Relaxed point defects in CaSi2O5 (P-1)

Each is one defect in a periodic cell, named by the atoms that it adds and removes. Nearby atoms may have rearranged, and its site needn't be the most stable one. Unless it was free, the lattice is the bulk crystal's, which may come from another functional.

One interstitial Ag atom (AgCa16O80Si32, charge +2, atomic moments summing to 0.9 μB), loosely relaxed in r2SCAN:
129
Lattice="-6.0627 -4.6685 7.0277 6.9773 -4.6666 7.0018 -4.7489 9.7587 7.0388" pbc="T T T"
O 0.357 -0.445 1.702
O -1.715 0.958 2.572
O -1.886 3.32 2.934
Si -0.664 -0.224 2.96
O -1.348 -1.69 3.218
Si -3.006 -2.314 3.499
Si 3.47 -2.329 3.521
O 0.108 0.157 4.312
Ca -1.307 2.03 4.751
O -2.504 -2.818 5.222
O 3.993 -2.835 5.214
O -2.037 4.294 5.202
Si -3.872 0.173 5.438
Ca -0.149 -1.842 5.456
O -2.346 0.287 6.167
O -4.43 -1.345 6.284
O 2.085 -1.339 6.318
O -3.815 5.874 6.357
Si 3.015 -2.672 6.513
Si -3.474 -2.649 6.523
O -4.854 0.972 6.545
O 1.696 1.004 6.527
Si -2.935 4.524 6.549
O -4.146 8.209 6.595
O -4.315 -3.969 6.919
O 2.163 -3.994 6.874
Si -6.032 -4.636 7.043
O -3.757 3.216 6.97
O -0.568 1.897 7.089
O -0.118 -3.11 7.427
Si -1.398 0.558 7.469
O -0.484 -0.78 7.65
O -1.899 4.821 7.796
O 3.897 -2.37 7.859
O -2.616 -2.307 7.892
Ca -4.752 -0.412 8.382
Si -1.036 -2.293 8.53
Ca 1.768 -0.315 8.489
Si 5.428 -2.272 8.564
Si -0.395 4.941 8.642
Ca -4.111 6.943 8.572
O 0.788 -5.16 8.69
O -5.13 2.055 8.741
O 1.468 2.075 8.696
O -2.291 0.725 8.839
Ca 2.866 -4.156 9.235
Ca -2.916 3.082 9.184
Ca -3.631 -4.16 9.252
O -1.264 -3.734 9.544
O -7.241 3.524 9.556
O -0.572 3.488 9.623
O 1.464 -2.283 9.685
O -4.298 4.917 9.704
O -5.106 -2.24 9.751
O -1.165 -1.378 9.933
Si -6.25 2.329 9.907
Si -0.228 -4.931 9.952
Si 0.517 2.329 9.991
O -0.787 5.842 9.991
O -7.191 5.871 9.975
O -0.938 -6.38 10.239
O -6.833 0.846 10.302
O -0.154 0.864 10.306
Si -1.694 0.137 10.473
Si 4.497 0.189 10.493
O -3.35 -0.62 10.653
O 2.86 -0.399 10.748
O -2.936 6.798 10.863
Si 2.209 -1.881 11.04
Ag -4.395 1.016 11.027
O -3.126 -5.438 11.101
O 3.427 -5.418 11.07
Si -4.289 -1.945 11.082
O -2.396 1.75 11.082
Si -3.591 5.313 11.085
O 0.555 -4.547 11.297
O -5.489 2.724 11.313
O 1.306 2.707 11.327
O 3.275 -3.048 11.445
O -3.231 -3.099 11.458
O -2.549 4.104 11.476
Ca -0.832 -2.687 11.794
Ca -0.119 4.615 11.818
Ca -6.765 4.639 11.86
O -1.378 -0.303 12.226
O 1.219 -1.642 12.326
O -5.25 -1.525 12.333
O -4.633 5.509 12.33
Ca 0.219 -6.465 12.532
Si -3.418 -4.532 12.485
Ca 0.94 0.741 12.54
Si -9.301 2.704 12.51
Si -2.674 2.746 12.549
Ca -6.254 0.759 12.84
O -1.872 -4.438 13.173
O -7.73 2.731 13.226
O -1.139 2.798 13.166
O -3.287 1.221 13.29
Si -2.362 -0.114 13.528
O -3.699 3.509 13.59
O -3.217 -1.421 13.917
Si -4.922 -2.092 14.039
Si 1.53 -2.127 14.016
Si -4.285 5.082 14.038
O -0.159 -2.8 14.149
O -6.009 4.402 14.16
O 0.554 4.438 14.157
O 0.364 -7.731 14.509
Si -1.011 -4.12 14.527
O 0.955 -0.551 14.499
Si -0.283 3.121 14.544
O -5.486 -0.522 14.556
Si -6.867 3.114 14.597
O -0.065 -5.43 14.745
O 0.627 1.782 14.731
O -5.916 1.801 14.842
O -1.532 0.264 14.887
Si 0.012 0.316 15.569
Ca -3.597 2.229 15.556
O -1.98 -3.927 15.83
O -1.279 3.276 15.823
O -7.86 3.27 15.873
Ca -2.58 -1.576 16.291
O -3.988 0.316 16.801
O -2.421 2.119 17.795
O -2.016 -2.893 18.132
Si -3.147 0.693 18.119
O -2.119 -0.52 18.502
O -4.134 0.941 19.395

One interstitial Ni atom (Ca16NiO80Si32, charge +2, atomic moments summing to 1.9 μB), loosely relaxed in r2SCAN:
129
Lattice="-6.0627 -4.6685 7.0277 6.9773 -4.6666 7.0018 -4.7489 9.7587 7.0388" pbc="T T T"
O 0.359 -0.454 1.7
O -1.72 0.946 2.566
O -1.913 3.301 2.928
Si -0.671 -0.239 2.952
O -1.354 -1.709 3.205
Si -3.015 -2.323 3.502
O 0.1 0.141 4.303
Ca -1.311 2.018 4.74
O -2.51 -2.834 5.214
O 3.994 -2.826 5.2
O -2.051 4.28 5.199
Si -3.873 0.165 5.443
Ca -0.158 -1.839 5.468
O -2.343 0.28 6.16
O -4.432 -1.345 6.286
O 2.088 -1.328 6.304
O -3.818 5.869 6.36
Si -3.482 -2.657 6.515
Si 3.013 -2.662 6.498
O 1.682 1.004 6.52
Si -2.94 4.518 6.547
O -4.849 0.969 6.556
O -4.146 8.202 6.59
O -4.323 -3.975 6.916
O 2.159 -3.982 6.869
Si -6.029 -4.643 7.042
O -3.761 3.21 6.979
O -0.58 1.893 7.101
O -0.127 -3.109 7.431
Si -1.41 0.555 7.472
O -0.494 -0.78 7.669
O 3.89 -2.376 7.849
O -1.907 4.817 7.795
O -2.622 -2.32 7.878
Ca -4.743 -0.385 8.417
Si -1.055 -2.292 8.534
Ca 1.761 -0.313 8.487
Si 5.419 -2.277 8.556
Si -0.402 4.941 8.626
Ca -4.104 6.937 8.565
O 0.794 -5.151 8.689
O 1.469 2.077 8.693
O -2.323 0.724 8.829
O -5.08 2.008 8.803
Ca 2.867 -4.15 9.234
Ca -2.905 3.096 9.168
Ca -3.649 -4.127 9.263
O -1.265 -3.733 9.546
O -7.182 3.496 9.599
O -0.576 3.489 9.614
O 1.429 -2.279 9.701
O -4.297 4.91 9.724
O -5.075 -2.206 9.752
Si -0.227 -4.925 9.95
O -1.278 -1.379 9.934
Si -6.22 2.256 9.947
Si 0.502 2.316 9.98
O -0.786 5.848 9.977
O -7.224 5.852 9.972
O -0.924 -6.385 10.222
O -6.874 0.812 10.303
O -0.163 0.84 10.266
Si -2.584 -6.982 10.534
Si -1.731 0.159 10.461
Si 4.489 0.183 10.484
O -3.47 -0.44 10.746
O 2.847 -0.406 10.747
O -2.936 6.822 10.853
Si 2.197 -1.885 11.047
O -3.106 -5.409 11.092
O 3.431 -5.422 11.069
Si -4.289 -1.871 11.094
O -2.361 1.8 11.062
Si -3.577 5.337 11.087
O 0.55 -4.549 11.3
Ni -4.147 1.232 11.262
O 1.275 2.692 11.326
O 3.261 -3.056 11.445
O -5.428 2.577 11.365
O -3.232 -3.041 11.461
O -2.512 4.149 11.486
Ca -0.832 -2.68 11.786
Ca -6.738 4.607 11.836
Ca -0.097 4.617 11.8
O -1.38 -0.3 12.211
O 1.215 -1.649 12.339
O -5.285 -1.536 12.344
O -4.623 5.505 12.331
Ca 0.236 -6.47 12.535
Si -3.415 -4.505 12.477
Ca 0.936 0.732 12.54
Si -9.297 2.698 12.506
Si -2.625 2.801 12.535
Ca -6.23 0.702 12.787
O -1.871 -4.409 13.167
O -3.348 1.191 13.171
O -7.725 2.724 13.208
O -1.119 2.771 13.179
Si -2.374 -0.129 13.5
O -3.66 3.508 13.597
O -3.227 -1.425 13.904
Si -4.938 -2.098 14.037
Si 1.537 -2.14 14.026
Si -4.281 5.087 14.039
O -5.987 4.384 14.141
O -0.141 -2.808 14.184
O 0.555 4.426 14.16
O 0.36 -7.74 14.508
Si -1.014 -4.124 14.531
O 0.96 -0.573 14.518
O -5.488 -0.528 14.554
Si -6.862 3.106 14.577
Si -0.272 3.109 14.56
O -0.075 -5.439 14.742
O 0.631 1.764 14.746
O -5.918 1.787 14.815
O -1.543 0.258 14.863
Si 0.01 0.293 15.578
Ca -3.625 2.241 15.577
O -2.003 -3.939 15.819
O -1.284 3.27 15.826
O -7.847 3.28 15.86
Ca -2.569 -1.585 16.287
O -3.973 0.311 16.8
O -2.436 2.128 17.805
O -2.044 -2.9 18.129
Si -3.139 0.687 18.121
O -2.109 -0.523 18.5
O -4.133 0.933 19.394

One interstitial Ni atom (Ca16NiO80Si32), loosely relaxed in r2SCAN:
129
Lattice="-6.0627 -4.6685 7.0277 6.9773 -4.6666 7.0018 -4.7489 9.7587 7.0388" pbc="T T T"
O 0.347 -0.465 1.699
O -1.718 0.947 2.571
O -1.907 3.3 2.928
Si -0.676 -0.243 2.956
O -1.362 -1.703 3.231
Si -3.025 -2.331 3.508
Si 3.465 -2.33 3.503
O 0.105 0.139 4.302
Ca -1.283 2.04 4.751
O -2.527 -2.83 5.228
O 3.97 -2.836 5.204
O -1.971 4.332 5.202
Ca -0.173 -1.846 5.478
Si -3.87 0.163 5.454
O -2.329 0.275 6.146
O -4.432 -1.335 6.321
O 2.076 -1.334 6.313
O -3.802 5.866 6.348
Si -3.501 -2.66 6.529
Si 3 -2.667 6.508
O -4.85 0.973 6.54
O 1.696 0.995 6.536
Si -2.891 4.527 6.539
O -4.17 8.194 6.58
O -4.352 -3.977 6.915
O 2.149 -3.982 6.886
O -3.726 3.213 6.927
Si -6.059 -4.656 7.034
O -0.564 1.873 7.106
O -0.126 -3.118 7.448
Si -1.411 0.547 7.473
O -0.506 -0.799 7.661
O -1.938 4.826 7.842
O -2.624 -2.354 7.885
O 3.891 -2.387 7.851
Si -1.066 -2.3 8.542
Ca -4.746 -0.278 8.508
Ca 1.732 -0.287 8.51
Ca -4.108 6.918 8.547
Si 5.419 -2.272 8.556
Si -0.417 4.933 8.607
O 0.784 -5.164 8.7
O -5.122 2.079 8.689
O 1.489 2.101 8.698
O -2.331 0.708 8.812
Ca 2.858 -4.161 9.237
Ca -2.954 3.029 9.235
Ca -3.667 -4.119 9.276
O -1.269 -3.743 9.561
O -7.136 3.495 9.588
O -0.581 3.478 9.593
O 1.467 -2.272 9.693
O -4.366 4.928 9.721
O -5.047 -2.176 9.761
O -1.289 -1.39 9.936
Si -0.232 -4.937 9.958
Si -6.137 2.254 9.97
Si 0.483 2.298 9.969
O -0.767 5.844 9.976
O -7.222 5.86 9.978
O -6.898 0.831 10.207
O -0.104 0.769 10.184
O -0.944 -6.379 10.255
Si -1.739 0.167 10.491
Si 4.522 0.206 10.48
O -3.449 -0.396 10.787
O 2.882 -0.405 10.771
O -2.946 6.8 10.825
Si 2.227 -1.882 11.046
O -3.141 -5.422 11.092
O 3.414 -5.429 11.08
Si -4.249 -1.816 11.099
O -2.161 1.748 11.093
Si -3.61 5.319 11.078
Ni -4.14 1.454 11.187
O 0.558 -4.554 11.299
O 1.215 2.678 11.338
O 3.281 -3.062 11.441
O -5.526 2.695 11.409
O -3.23 -3.04 11.461
O -2.55 4.138 11.458
Ca -0.833 -2.678 11.787
Ca -6.75 4.595 11.824
Ca -0.176 4.576 11.807
O -1.337 -0.343 12.245
O 1.223 -1.655 12.318
O -4.638 5.534 12.334
O -5.267 -1.577 12.354
Ca 0.235 -6.473 12.538
Si -3.421 -4.505 12.474
Ca 0.932 0.723 12.529
Si -9.294 2.694 12.508
Si -2.747 2.707 12.483
Ca -6 0.729 12.676
O -1.872 -4.439 13.15
O -7.749 2.742 13.22
O -1.205 2.847 13.192
O -3.225 1.198 13.372
Si -2.329 -0.144 13.537
O -3.702 3.522 13.597
O -3.209 -1.443 13.911
Si -4.916 -2.091 14.039
Si 1.54 -2.121 14.013
Si -4.295 5.07 14.037
O -0.169 -2.805 14.128
O -6.016 4.401 14.156
O 0.539 4.424 14.169
O 0.348 -7.747 14.505
Si -1.021 -4.119 14.519
O -5.499 -0.533 14.538
O 0.98 -0.544 14.474
Si -0.32 3.107 14.538
Si -6.867 3.098 14.57
O -0.081 -5.438 14.734
O 0.606 1.775 14.735
O -5.925 1.784 14.803
O -1.495 0.172 14.913
Ca -3.603 2.216 15.523
Si 0.043 0.268 15.595
O -2.028 -3.953 15.798
O -1.289 3.269 15.845
O -7.848 3.275 15.862
Ca -2.523 -1.586 16.274
O -3.954 0.297 16.779
O -2.447 2.123 17.823
O -2.049 -2.889 18.121
Si -3.159 0.681 18.115
O -2.124 -0.522 18.503
O -4.168 0.919 19.381

One interstitial Ni atom (Ca16NiO80Si32, charge -2), loosely relaxed in r2SCAN:
129
Lattice="-6.0627 -4.6685 7.0277 6.9773 -4.6666 7.0018 -4.7489 9.7587 7.0388" pbc="T T T"
O 0.358 -0.55 1.711
O -1.664 0.934 2.561
O -1.8 3.301 2.938
Si -0.66 -0.289 2.967
O -1.383 -1.728 3.226
O 0.093 0.108 4.318
Ca -1.369 2.002 4.784
O 3.888 -2.894 5.082
O -2.53 -2.882 5.208
O -1.863 4.356 5.241
Si -3.902 0.125 5.457
Ca -0.266 -1.78 5.63
O -2.358 0.216 6.171
O -4.448 -1.4 6.306
O 2.109 -1.354 6.341
O -3.772 5.86 6.332
Si -3.483 -2.703 6.533
Si 3.047 -2.684 6.481
Si -2.863 4.513 6.518
O -4.845 0.919 6.594
O 1.669 0.968 6.569
O -4.187 8.168 6.556
O -4.283 -4.071 6.885
O 2.208 -3.999 6.901
Si 0.472 -4.651 7.03
Si 1.055 2.532 7.023
O -3.684 3.198 6.953
Si -6.004 -4.672 7.051
O -0.652 1.869 7.148
O -0.082 -3.109 7.505
O 4.297 -2.473 7.46
Si -1.521 0.561 7.546
O -0.586 -0.733 7.768
O -2.594 -2.389 7.851
O -2.011 4.857 7.883
Ca -4.716 -0.328 8.523
Ca 1.751 -0.236 8.525
Ca -4.081 6.863 8.513
Si 5.523 -2.276 8.558
Si -0.471 4.931 8.559
O 0.786 -5.138 8.743
O -5.099 2.043 8.727
O 1.393 2.085 8.726
Si -1.11 -2.267 8.775
O -2.524 0.787 8.826
Ca 3.056 -4.304 9.182
O 2.763 -2.157 9.239
Ca -3.716 -4.126 9.292
Ni 0.912 -2.507 9.296
Ca -3.055 3.082 9.278
O -1.495 -3.889 9.564
O -7.143 3.469 9.605
O -0.663 3.48 9.584
O -5.001 -2.217 9.779
O -4.449 4.945 9.766
O -0.761 5.839 9.921
Si -0.29 -4.909 9.986
O -1.854 -1.331 10.008
Si -6.106 2.272 9.991
Si 0.348 2.265 9.978
O -7.211 5.828 9.968
O -0.936 -6.423 10.201
O -0.376 0.818 10.226
O -6.809 0.836 10.3
Si 4.568 0.186 10.528
Si -1.291 7.429 10.494
Si -2.053 0.249 10.577
Si -7.772 7.379 10.55
O -2.969 6.807 10.717
Si 2.222 -1.922 10.883
O 2.93 -0.37 10.932
O -3.754 -0.273 11.004
O 3.409 -5.49 11.082
O -3.152 -5.434 11.108
Si -4.268 -1.838 11.146
O -2.501 1.829 11.131
Si -3.64 5.369 11.085
O 1.139 2.633 11.32
O -5.317 2.672 11.331
O 0.436 -4.617 11.388
O 3.24 -3.136 11.482
O -3.243 -3.047 11.541
O -2.593 4.183 11.486
Ca -0.76 -2.569 11.715
Ca -6.689 4.565 11.809
Ca -0.183 4.585 11.766
O -1.454 -0.26 12.265
O -5.347 -1.693 12.376
O 1.301 -1.677 12.361
O -4.623 5.602 12.365
Si -3.405 -4.512 12.501
Ca 0.986 0.622 12.47
Ca -5.584 0.701 12.517
Si -9.273 2.69 12.498
Si -2.754 2.735 12.516
Ca 0.089 -6.498 12.618
O -1.867 -4.458 13.201
O -7.737 2.806 13.181
O -1.202 2.836 13.163
O -3.306 1.244 13.404
Si -2.411 -0.113 13.576
O -3.706 3.544 13.609
Si 1.573 -2.155 14
O -3.294 -1.411 13.953
O -0.156 -2.792 14.135
O -5.978 4.394 14.134
O 0.54 4.419 14.185
Si -0.979 -4.117 14.536
O -5.57 -0.554 14.509
O 1.003 -0.569 14.504
Si -6.855 3.106 14.533
Si -0.302 3.074 14.51
O 0.575 -7.751 14.604
O 0.608 1.738 14.698
O -5.944 1.761 14.721
O 0.01 -5.402 14.772
O -1.517 0.15 14.925
Si 0.037 0.241 15.586
Ca -3.7 2.259 15.594
O -1.959 -3.947 15.841
O -1.288 3.184 15.811
O -7.839 3.272 15.824
Ca -2.573 -1.617 16.29
O -4.003 0.288 16.804
O -2.447 2.088 17.788
O -2.008 -2.879 18.119
Si -3.177 0.676 18.121
O -2.144 -0.529 18.481
O -4.169 0.924 19.406

One interstitial Ni atom (Ca16NiO80Si32, charge -1, atomic moments summing to 0.8 μB), loosely relaxed in r2SCAN:
129
Lattice="-6.0627 -4.6685 7.0277 6.9773 -4.6666 7.0018 -4.7489 9.7587 7.0388" pbc="T T T"
O 0.379 -0.532 1.712
O -1.637 0.944 2.579
O -1.858 3.294 2.932
Si -0.631 -0.281 2.972
O -1.366 -1.716 3.232
O 0.121 0.104 4.329
Ca -1.353 2.007 4.777
O 3.901 -2.89 5.108
O -2.523 -2.867 5.214
O -1.869 4.354 5.233
Si -3.907 0.126 5.449
Ca -0.242 -1.797 5.578
O -2.362 0.222 6.161
O -4.457 -1.392 6.295
O 2.103 -1.347 6.342
O -3.771 5.864 6.333
Si -3.5 -2.697 6.518
Si 3.035 -2.683 6.487
Si -2.862 4.517 6.517
O -4.849 0.927 6.584
O 1.678 0.978 6.565
O -4.187 8.17 6.559
O -4.29 -4.061 6.881
O 2.171 -3.982 6.912
O -3.692 3.202 6.942
Si -6.008 -4.674 7.049
Si 0.46 -4.665 7.029
Si 1.072 2.546 7.019
O -0.638 1.864 7.14
O -0.114 -3.101 7.519
Si -1.527 0.576 7.527
O 4.22 -2.497 7.553
O -0.6 -0.744 7.74
O -2.619 -2.383 7.86
O -2.004 4.853 7.879
Ca -4.732 -0.319 8.52
Ca 1.694 -0.216 8.514
Ca -4.081 6.87 8.515
Si 5.523 -2.276 8.56
Si -0.466 4.934 8.562
O 0.797 -5.141 8.745
Si -1.124 -2.204 8.667
O -5.099 2.044 8.727
O 1.404 2.096 8.721
O -2.512 0.775 8.819
Ca 3.121 -4.296 9.151
Ca -3.666 -4.13 9.282
O 2.591 -2.138 9.26
Ca -3.055 3.086 9.278
Ni 0.846 -2.653 9.408
O -1.372 -3.807 9.606
O -7.148 3.471 9.602
O -0.658 3.487 9.582
O -5.017 -2.227 9.764
O -4.444 4.951 9.768
O -0.775 5.841 9.931
Si -0.267 -4.955 10.001
O -1.734 -1.331 9.989
Si -6.115 2.271 9.987
Si 0.363 2.281 9.974
O -7.206 5.834 9.97
O -0.942 -6.43 10.218
O -0.347 0.822 10.208
O -6.818 0.826 10.275
Si 4.555 0.189 10.531
Si -7.767 7.386 10.547
Si -1.302 7.419 10.505
Si -2.022 0.251 10.564
O -2.976 6.812 10.748
Si 2.22 -1.922 10.936
O 2.903 -0.375 10.943
O -3.71 -0.31 10.949
O 3.41 -5.479 11.071
O -3.135 -5.432 11.103
Si -4.278 -1.849 11.13
O -2.483 1.825 11.121
Si -3.641 5.361 11.094
O 1.144 2.638 11.323
O -5.329 2.662 11.33
O 0.473 -4.622 11.385
O 3.249 -3.125 11.476
O -3.24 -3.05 11.517
O -2.591 4.179 11.491
Ca -0.807 -2.592 11.773
Ca -6.696 4.562 11.807
Ca -0.177 4.584 11.767
O -1.444 -0.265 12.253
O -5.338 -1.68 12.368
O 1.278 -1.682 12.357
O -4.631 5.596 12.374
Si -3.412 -4.514 12.495
Ca 0.988 0.639 12.484
Ca -5.591 0.704 12.522
Si -9.273 2.69 12.501
Si -2.75 2.731 12.51
Ca 0.112 -6.508 12.614
O -1.869 -4.457 13.195
O -7.735 2.805 13.186
O -1.201 2.835 13.168
O -3.307 1.238 13.382
Si -2.403 -0.111 13.565
O -3.711 3.535 13.606
O -3.281 -1.412 13.941
Si 1.568 -2.153 14.013
O -0.164 -2.803 14.15
O -5.985 4.401 14.158
O 0.541 4.421 14.196
Si -0.997 -4.125 14.546
O -5.565 -0.55 14.505
O 0.996 -0.572 14.502
Si -6.855 3.099 14.54
Si -0.297 3.07 14.512
O 0.543 -7.752 14.581
O 0.614 1.736 14.701
O -5.937 1.763 14.734
O -0.012 -5.416 14.772
O -1.519 0.165 14.919
Si 0.036 0.245 15.587
Ca -3.663 2.241 15.577
O -1.991 -3.961 15.841
O -1.28 3.187 15.815
O -7.837 3.274 15.832
Ca -2.569 -1.61 16.291
O -3.996 0.292 16.797
O -2.44 2.089 17.795
O -2.009 -2.882 18.118
Si -3.174 0.672 18.119
O -2.139 -0.53 18.484
O -4.168 0.919 19.402

One interstitial Ni atom (Ca16NiO80Si32, charge +1, atomic moments summing to 1 μB), loosely relaxed in r2SCAN:
129
Lattice="-6.0627 -4.6685 7.0277 6.9773 -4.6666 7.0018 -4.7489 9.7587 7.0388" pbc="T T T"
O 0.351 -0.456 1.701
O -1.718 0.952 2.57
O -1.888 3.311 2.932
Si -0.672 -0.235 2.958
O -1.356 -1.701 3.22
Si -3.014 -2.327 3.505
Si 3.47 -2.327 3.511
O 0.101 0.142 4.309
Ca -1.296 2.035 4.753
O -2.512 -2.835 5.224
O 3.987 -2.831 5.21
O -1.97 4.331 5.209
Si -3.867 0.165 5.445
Ca -0.169 -1.839 5.476
O -2.336 0.275 6.161
O -4.428 -1.342 6.3
O 2.08 -1.337 6.311
O -3.798 5.874 6.348
Si -3.484 -2.656 6.525
Si 3.01 -2.667 6.509
O -4.853 0.971 6.532
O 1.693 0.996 6.535
Si -2.898 4.531 6.539
O -4.142 8.201 6.588
O -4.331 -3.971 6.923
O 2.159 -3.988 6.88
O -3.735 3.22 6.93
Si -6.039 -4.648 7.038
O -0.575 1.885 7.103
O -0.124 -3.108 7.445
Si -1.41 0.554 7.481
O -0.491 -0.781 7.672
O -1.931 4.823 7.838
O 3.892 -2.372 7.857
O -2.62 -2.324 7.888
Ca -4.744 -0.345 8.443
Si -1.054 -2.286 8.546
Ca 1.772 -0.306 8.493
Si 5.427 -2.271 8.559
Si -0.418 4.936 8.628
Ca -4.105 6.93 8.559
O 0.787 -5.155 8.694
O -5.12 2.066 8.691
O 1.461 2.071 8.706
O -2.324 0.723 8.828
Ca 2.864 -4.156 9.237
Ca -2.956 3.062 9.207
Ca -3.652 -4.134 9.264
O -1.268 -3.731 9.557
O -7.174 3.508 9.583
O -0.592 3.483 9.621
O 1.47 -2.268 9.691
O -4.342 4.93 9.722
O -5.096 -2.214 9.757
O -1.252 -1.371 9.943
Si -6.179 2.288 9.917
Si -0.231 -4.928 9.954
Si 0.486 2.316 9.989
O -0.772 5.846 9.988
O -7.211 5.862 9.974
O -0.939 -6.377 10.239
O -6.839 0.836 10.257
O -0.185 0.849 10.295
Si -1.763 0.161 10.497
Si 4.534 0.202 10.49
O -3.449 -0.494 10.727
O 2.89 -0.401 10.767
O -2.935 6.797 10.846
Si 2.227 -1.877 11.045
Ni -4.275 1.164 11.022
O -3.131 -5.426 11.093
O 3.426 -5.425 11.073
Si -4.29 -1.879 11.091
O -2.422 1.748 11.105
Si -3.599 5.318 11.087
O 0.553 -4.548 11.298
O -5.403 2.654 11.308
O 1.27 2.699 11.329
O 3.282 -3.056 11.441
O -3.241 -3.064 11.457
O -2.565 4.111 11.475
Ca -0.839 -2.673 11.789
Ca -6.726 4.591 11.82
Ca -0.147 4.6 11.815
O -1.389 -0.312 12.238
O 1.22 -1.644 12.316
O -4.634 5.528 12.337
O -5.274 -1.564 12.354
Ca 0.239 -6.472 12.532
Si -3.423 -4.515 12.477
Ca 0.938 0.736 12.534
Si -9.283 2.698 12.506
Si -2.7 2.719 12.538
Ca -6.048 0.746 12.756
O -1.876 -4.433 13.161
O -7.716 2.731 13.205
O -1.156 2.807 13.171
O -3.266 1.226 13.357
Si -2.367 -0.123 13.543
O -3.706 3.515 13.588
O -3.231 -1.428 13.926
Si -4.933 -2.1 14.044
Si 1.538 -2.124 14.003
Si -4.292 5.083 14.04
O -0.164 -2.801 14.131
O -6.009 4.401 14.156
O 0.55 4.424 14.158
O 0.352 -7.744 14.502
Si -1.012 -4.119 14.518
O 0.969 -0.549 14.483
Si -0.297 3.109 14.542
O -5.504 -0.535 14.561
Si -6.865 3.105 14.578
O -0.07 -5.435 14.734
O 0.62 1.774 14.734
O -5.923 1.788 14.824
O -1.513 0.203 14.903
Si 0.028 0.288 15.579
Ca -3.614 2.231 15.556
O -1.992 -3.937 15.815
O -1.286 3.27 15.829
O -7.854 3.271 15.861
Ca -2.556 -1.587 16.284
O -3.958 0.304 16.791
O -2.435 2.124 17.813
O -2.021 -2.89 18.121
Si -3.144 0.683 18.119
O -2.106 -0.52 18.503
O -4.145 0.924 19.388

One interstitial Ni atom (Ca16NiO80Si32, charge +3, atomic moments summing to 0.9 μB), loosely relaxed in r2SCAN:
129
Lattice="-6.0627 -4.6685 7.0277 6.9773 -4.6666 7.0018 -4.7489 9.7587 7.0388" pbc="T T T"
O 0.339 -0.45 1.694
O -1.719 0.99 2.581
Si -0.68 -0.218 2.95
O -1.842 3.376 2.948
O -1.371 -1.68 3.223
Si 3.476 -2.321 3.514
O 0.102 0.161 4.3
Ca -1.336 2.02 4.776
O -2.518 -2.828 5.217
O 3.983 -2.828 5.219
O -2.006 4.309 5.173
Si -3.891 0.156 5.426
Ca -0.196 -1.826 5.475
O -2.362 0.276 6.16
O -4.446 -1.346 6.279
O 2.063 -1.34 6.303
O -3.791 5.882 6.308
Si -3.493 -2.65 6.519
Si 3.009 -2.657 6.519
O -4.869 0.974 6.503
O 1.653 0.989 6.529
Si -2.901 4.541 6.526
O -4.103 8.203 6.586
O -4.331 -3.97 6.915
O 2.156 -3.974 6.896
O -3.737 3.231 6.883
Si -6.031 -4.651 7.029
Si 0.454 -4.656 7.02
Si 1.112 2.553 7.03
O -0.61 1.893 7.13
O -0.146 -3.098 7.44
Si -1.444 0.553 7.489
O -0.518 -0.774 7.692
O -1.9 4.83 7.801
O -2.64 -2.309 7.886
O 3.876 -2.331 7.881
Ca -4.78 -0.367 8.384
Si -1.076 -2.286 8.55
Ca 1.725 -0.346 8.452
Si 5.431 -2.261 8.553
O -5.017 2.112 8.625
Si -0.389 4.946 8.646
Ca -4.105 6.951 8.554
O 0.775 -5.137 8.71
O 1.456 2.031 8.709
O -2.358 0.719 8.848
Ca -2.878 3.099 9.148
Ca 2.868 -4.168 9.218
Ca -3.653 -4.144 9.246
O -1.29 -3.721 9.559
O -7.117 3.478 9.633
O -0.566 3.496 9.646
O 1.385 -2.296 9.674
O -5.113 -2.218 9.737
O -4.287 4.922 9.719
Si -6.011 2.36 9.871
Si -0.244 -4.907 9.965
O -1.299 -1.368 9.957
Si 0.509 2.319 10.002
O -7.186 5.852 9.975
O -0.766 5.854 9.994
O -0.943 -6.364 10.254
O -6.152 0.791 10.411
O -0.252 0.907 10.353
Si 4.35 0.104 10.531
Si -1.778 0.153 10.499
O -3.525 -0.465 10.75
O 2.773 -0.427 10.74
O -2.926 6.797 10.828
Ni -4.322 1.141 10.927
Si 2.131 -1.928 11.032
O -3.136 -5.424 11.099
O 3.4 -5.431 11.056
Si -4.351 -1.91 11.098
O -2.592 1.733 11.103
Si -3.571 5.315 11.108
O -5.075 2.768 11.201
O 0.518 -4.526 11.322
O 1.35 2.669 11.317
O 3.241 -3.055 11.411
O -3.273 -3.06 11.46
O -2.528 4.114 11.505
Ca -0.895 -2.674 11.818
Ca -0.127 4.609 11.822
Ca -6.75 4.643 11.863
O -1.449 -0.293 12.232
O 1.164 -1.644 12.314
O -4.623 5.529 12.338
O -5.309 -1.564 12.365
Ca 0.239 -6.487 12.516
Si -3.446 -4.516 12.485
Si -9.257 2.686 12.496
Ca 0.903 0.747 12.55
Si -2.716 2.747 12.579
Ca -6.093 0.698 12.817
O -1.912 -4.409 13.203
O -7.672 2.72 13.181
O -1.153 2.753 13.152
O -3.313 1.225 13.356
Si -2.401 -0.12 13.561
O -3.705 3.532 13.621
O -3.246 -1.442 13.93
Si 1.545 -2.117 13.974
O 0.552 4.407 14.139
O -0.153 -2.8 14.17
O -6.005 4.404 14.154
O 0.334 -7.75 14.491
Si -1.002 -4.121 14.531
O 0.966 -0.552 14.49
Si -0.297 3.099 14.531
O -5.494 -0.549 14.581
Si -6.852 3.105 14.583
O -0.067 -5.44 14.73
O 0.622 1.768 14.733
O -5.905 1.79 14.835
O -1.518 0.184 14.915
Si 0.029 0.298 15.571
Ca -3.618 2.244 15.59
O -1.289 3.258 15.814
O -1.905 -3.93 15.888
O -7.848 3.27 15.859
Ca -2.549 -1.61 16.286
O -3.978 0.287 16.784
Si -0.79 2.765 17.535
O -2.421 2.09 17.791
O -1.88 -2.946 18.102
Si -3.145 0.658 18.105
O -2.107 -0.564 18.468
O -4.13 0.91 19.381
